Relaxed crystal structures

Cd2Sb3I (C2/c), relaxed in r2SCAN+rVV10:
{"group": "C2/c", "cell": {"a": 8.866, "b": 10.352, "c": 8.784, "beta": 101.25}, "sites": [["Cd", "8f", 0.2355, 0.1457, 0.2962], ["Sb", "4e", 0, 0.7746, 0.25], ["Sb", "8f", 0.1423, 0.0486, 0.9786], ["I", "4e", 0, 0.3535, 0.25]]}

SbTeI (Pnma), relaxed in r2SCAN+rVV10:
{"group": "Pnma", "cell": {"a": 9.148, "b": 4.263, "c": 10.939}, "sites": [["Sb", "4c", 0.1145, 0.25, 0.1356], ["Te", "4c", 0.823, 0.25, 0.0466], ["I", "4c", 0.5226, 0.25, 0.8237]]}

CdSb2Se4 (R-3m), relaxed in r2SCAN+rVV10:
{"group": "R-3m", "cell": {"a": 4.053, "c": 38.357}, "sites": [["Cd", "3a", 0, 0, 0], ["Sb", "6c", 0, 0, 0.4236], ["Se", "6c", 0, 0, 0.1296], ["Se", "6c", 0, 0, 0.2924]]}

CdSb2S4 (R-3m), relaxed in r2SCAN+rVV10:
{"group": "R-3m", "cell": {"a": 3.906, "c": 36.844}, "sites": [["Cd", "3a", 0, 0, 0], ["Sb", "6c", 0, 0, 0.4236], ["S", "6c", 0, 0, 0.1281], ["S", "6c", 0, 0, 0.2925]]}

CdSbSe2I (R3m), relaxed in r2SCAN:
{"group": "R3m", "cell": {"a": 4.12, "c": 30.636}, "sites": [["Se", "3a", 0, 0, 0], ["Sb", "3a", 0, 0, 0.3951], ["Se", "3a", 0, 0, 0.7766], ["Cd", "3a", 0, 0, 0.6163], ["I", "3a", 0, 0, 0.2241]]}

SbSeI (P3m1), relaxed in r2SCAN:
{"group": "P3m1", "cell": {"a": 4.142, "c": 6.976}, "sites": [["Sb", "1a", 0, 0, 0], ["Se", "1c", "2/3", "1/3", 0.2091], ["I", "1b", "1/3", "2/3", 0.6974]]}

Cd2SbSe2I3 (R3m), relaxed in r2SCAN:
{"group": "R3m", "cell": {"a": 4.176, "c": 52.321}, "sites": [["Se", "3a", 0, 0, 0], ["Sb", "3a", 0, 0, 0.369], ["Se", "3a", 0, 0, 0.73], ["I", "3a", 0, 0, 0.1303], ["Cd", "3a", 0, 0, 0.4974], ["I", "3a", 0, 0, 0.8643], ["I", "3a", 0, 0, 0.2703], ["Cd", "3a", 0, 0, 0.6375]]}

CdSbSe2I (C2/m), relaxed in r2SCAN:
{"group": "C2/m", "cell": {"a": 13.752, "b": 4.136, "c": 10.461, "beta": 88.39}, "sites": [["Cd", "2a", 0, 0, 0], ["Cd", "2c", 0, 0, 0.5], ["Se", "4i", 0.0819, 0, 0.2363], ["Se", "4i", 0.6434, 0, 0.945], ["Sb", "4i", 0.7084, 0, 0.1765], ["I", "4i", 0.6356, 0, 0.5797]]}
